Relaxed structures: P4/nmm BiOCl(001) on Fd-3m Ge(110)

3 cells of BiOCl(001) on 2 of Ge(110), with [100] along [1-10]; the film is strained by +2.8% and −3.1% in the plane and +0.5% along its normal. The learned potential PET-MAD placed the film on the substrate, for up to three pairs of terminations. DFT then relaxed up to 6 Å on each side of the interface, with the rest of the substrate held and the rest of the film rigid, and the same atoms of each slab alone.

The interface (18 Bi, 18 Cl, 44 Ge, 4 H and 18 O atoms), relaxed in r2SCAN+rVV10:
102
Lattice="4.0008 0 0 0 11.316 0 0 0 57.6" pbc="T T F"
H 0.011 1.942 6.845
H 2.002 5.136 6.842
H 0.011 7.6 6.845
H 2.002 10.794 6.842
Ge 0.004 2.852 8.087
Ge 2.004 4.229 8.087
Ge 0.004 8.509 8.087
Ge 2.004 9.887 8.087
Ge 2.004 0.001 10.059
Ge 0.004 1.418 10.058
Ge 2.004 5.659 10.059
Ge 0.004 7.076 10.058
Ge 0.002 2.829 12.061
Ge 2.003 4.246 12.061
Ge 0.002 8.487 12.061
Ge 2.003 9.904 12.061
Ge 2 0 14.062
Ge 0 1.414 14.062
Ge 2 5.658 14.062
Ge 0 7.073 14.062
Ge 0 2.829 16.062
Ge 2 4.244 16.062
Ge 0 8.487 16.062
Ge 2 9.902 16.062
Ge 2 0 18.063
Ge 0 1.414 18.063
Ge 2 5.658 18.063
Ge 0 7.073 18.063
Ge 0 2.829 20.063
Ge 2 4.244 20.063
Ge 0 8.487 20.063
Ge 2 9.902 20.063
Ge 2 0 22.063
Ge 0 1.414 22.063
Ge 2 5.658 22.063
Ge 0 7.073 22.063
Ge 0 8.527 24.05
Ge 0 2.817 24.063
Ge 2 4.233 24.051
Ge 2 9.949 24.105
Ge 2 5.639 26.038
Ge 0 7.054 26.031
Ge 0 1.419 26.117
Ge 2.001 11.298 26.178
Ge 4 3.329 27.612
Ge 4 8.835 27.665
Ge 1.999 4.598 28.322
Ge 1.999 10.068 28.388
Cl 3.996 7.878 30.73
Cl 3.996 0.476 30.856
Cl 3.996 4.088 30.994
Bi 1.996 9.825 32.147
Bi 1.994 6.022 32.191
Bi 1.996 2.252 32.253
O 3.994 6.046 33.413
O 1.997 7.928 33.439
O 3.996 9.801 33.364
O 1.996 0.347 33.489
O 3.996 2.247 33.483
O 1.997 4.162 33.515
Bi 3.996 0.353 34.717
Bi 3.997 4.156 34.732
Bi 3.997 7.928 34.667
Cl 1.995 2.26 36.03
Cl 1.995 6.032 36.03
Cl 1.995 9.804 36.03
Cl 3.997 0.374 38.223
Cl 3.997 4.146 38.223
Cl 3.997 7.918 38.223
Bi 1.995 2.26 39.558
Bi 1.995 6.032 39.558
Bi 1.995 9.804 39.558
O 1.995 0.374 40.848
O 3.997 2.26 40.795
O 1.995 4.146 40.848
O 3.997 6.032 40.795
O 1.995 7.918 40.848
O 3.997 9.804 40.795
Bi 3.996 0.374 42.085
Bi 3.996 4.146 42.085
Bi 3.996 7.918 42.085
Cl 1.995 2.26 43.422
Cl 1.995 6.032 43.422
Cl 1.995 9.804 43.422
Cl 3.997 0.374 45.614
Cl 3.997 4.146 45.614
Cl 3.997 7.918 45.614
Bi 1.991 2.264 46.955
Bi 1.991 6.036 46.955
Bi 1.991 9.808 46.955
O 1.992 0.376 48.238
O 3.994 2.263 48.178
O 1.992 4.148 48.238
O 3.994 6.035 48.178
O 1.992 7.92 48.238
O 3.994 9.807 48.178
Bi 3.988 0.374 49.466
Bi 3.988 4.146 49.466
Bi 3.988 7.918 49.466
Cl 1.994 2.262 50.846
Cl 1.994 6.034 50.846
Cl 1.994 9.806 50.846

The strained slab of P4/nmm BiOCl(001) alone (18 Bi, 18 Cl and 18 O atoms), relaxed in r2SCAN+rVV10:
54
Lattice="4.0008 0 0 0 11.316 0 0 0 33.6" pbc="T T F"
Cl 3.998 0.392 6.776
Cl 3.997 4.164 6.775
Cl 3.996 7.938 6.774
Bi 1.988 2.276 8.158
Bi 1.992 6.048 8.157
Bi 1.99 9.818 8.157
O 1.996 0.392 9.444
O 3.996 2.277 9.384
O 1.995 4.165 9.444
O 3.996 6.05 9.383
O 1.994 7.935 9.445
O 3.994 9.819 9.386
Bi 3.993 0.393 10.668
Bi 3.994 4.166 10.667
Bi 3.997 7.937 10.669
Cl 1.998 2.274 12.009
Cl 1.998 6.046 12.009
Cl 1.998 9.818 12.009
Cl 3.999 0.389 14.202
Cl 3.999 4.161 14.202
Cl 3.999 7.933 14.202
Bi 1.998 2.274 15.537
Bi 1.998 6.046 15.537
Bi 1.998 9.818 15.537
O 1.998 0.389 16.827
O 3.999 2.275 16.774
O 1.998 4.161 16.827
O 3.999 6.047 16.774
O 1.998 7.933 16.827
O 3.999 9.819 16.774
Bi 3.998 0.388 18.064
Bi 3.998 4.16 18.064
Bi 3.998 7.932 18.064
Cl 1.998 2.274 19.401
Cl 1.998 6.046 19.401
Cl 1.998 9.818 19.401
Cl 3.999 0.389 21.593
Cl 3.999 4.161 21.593
Cl 3.999 7.933 21.593
Bi 1.993 2.278 22.934
Bi 1.993 6.05 22.934
Bi 1.993 9.822 22.934
O 1.994 0.391 24.217
O 3.997 2.277 24.157
O 1.994 4.163 24.217
O 3.997 6.05 24.157
O 1.994 7.935 24.217
O 3.997 9.822 24.157
Bi 3.99 0.388 25.445
Bi 3.99 4.16 25.445
Bi 3.99 7.932 25.445
Cl 1.996 2.277 26.826
Cl 1.996 6.049 26.826
Cl 1.996 9.821 26.826
